Relaxed point defects in YPd15Sn4 (P4/mmm)

Each is one defect in a periodic cell, named by the atoms that it adds and removes. Nearby atoms may have rearranged, and its site needn't be the most stable one. Unless it was free, the lattice is the bulk crystal's, which may come from another functional.

One Pd vacancy (Pd74Sn20Y5), relaxed in r2SCAN:
99
Lattice="8.0582 -4.0291 0 4.0291 8.0582 0 12.0872 16.1163 20.0223" pbc="T T T"
Pd 6.043 -2.011 0.009
Y 4.025 0.002 0.015
Y 8.063 -0.002 0.015
Pd 2.015 2.014 0.045
Pd 6.044 2.012 0.01
Pd 10.075 2.014 0.01
Y 4.027 4.025 0.016
Y 8.058 4.029 0.002
Y 12.089 4.033 0.015
Pd 6.041 6.044 0.011
Pd 6.042 -0.002 2.107
Pd 8.067 2.009 2.106
Pd 6.039 4.016 2.105
Pd 10.074 4.038 2.104
Pd 4.028 6.042 2.107
Pd 8.047 6.046 2.106
Pd 10.076 -0.022 2.156
Pd 4.011 2.007 2.155
Pd 12.102 6.046 2.154
Pd 6.036 8.076 2.155
Pd 6.056 2.005 4.072
Pd 10.08 2.027 4.071
Sn 4.017 4.012 4.063
Sn 8.057 4.028 4.066
Sn 12.097 4.043 4.063
Pd 6.033 6.029 4.071
Pd 10.058 6.05 4.071
Sn 12.101 8.045 4.063
Sn 8.042 8.068 4.063
Pd 12.086 2.013 6.041
Pd 6.036 4.02 6.038
Pd 10.077 4.035 6.039
Pd 8.049 6.048 6.039
Pd 12.106 6.048 5.977
Pd 14.106 8.037 5.976
Pd 6.037 8.076 5.978
Pd 10.071 8.056 6.041
Pd 8.036 10.065 5.977
Pd 12.093 10.065 6.039
Sn 12.092 4.037 8.015
Pd 6.043 6.048 8.015
Pd 10.076 6.044 8.015
Pd 14.101 6.044 7.984
Sn 8.05 8.064 8.015
Sn 12.093 8.052 8.015
Pd 10.067 10.072 8.015
Pd 14.101 10.067 8.015
Sn 8.051 12.079 8.015
Sn 12.086 12.087 8.024
Pd 12.091 6.043 9.999
Pd 6.045 8.062 9.999
Pd 10.073 8.058 9.998
Pd 14.101 8.055 10
Pd 8.054 10.074 10
Pd 12.088 10.072 10.004
Pd 16.117 10.073 9.998
Pd 10.072 12.087 10.004
Pd 14.103 12.088 10.003
Pd 12.087 14.103 10.004
Sn 12.087 8.059 11.988
Sn 16.117 8.06 11.988
Pd 10.072 10.071 11.992
Pd 14.106 10.072 11.993
Sn 12.089 12.088 11.988
Sn 16.118 12.086 11.988
Pd 10.071 14.104 11.993
Pd 14.105 14.104 11.993
Pd 18.131 14.102 11.994
Sn 12.09 16.117 11.988
Pd 12.089 10.075 13.979
Pd 16.117 10.074 13.986
Pd 10.074 12.088 13.98
Pd 14.104 12.089 13.982
Pd 18.133 12.088 13.983
Pd 12.089 14.103 13.981
Pd 16.119 14.102 13.983
Pd 14.104 16.118 13.982
Pd 18.131 16.118 13.982
Pd 12.089 18.132 13.981
Pd 18.134 10.071 15.959
Sn 12.088 12.088 15.961
Sn 16.117 12.089 15.963
Pd 14.101 14.105 15.959
Pd 18.134 14.104 15.959
Sn 12.089 16.118 15.962
Sn 16.117 16.118 15.962
Sn 20.147 16.117 15.962
Pd 14.103 18.132 15.958
Pd 18.128 18.132 15.959
Pd 18.135 12.09 17.929
Pd 12.089 14.103 17.934
Pd 16.116 14.106 17.929
Pd 20.15 14.105 17.935
Pd 14.102 16.122 17.935
Pd 18.132 16.118 17.933
Pd 16.114 18.131 17.935
Pd 20.148 18.13 17.929
Pd 14.105 20.143 17.935
Pd 18.13 20.146 17.93
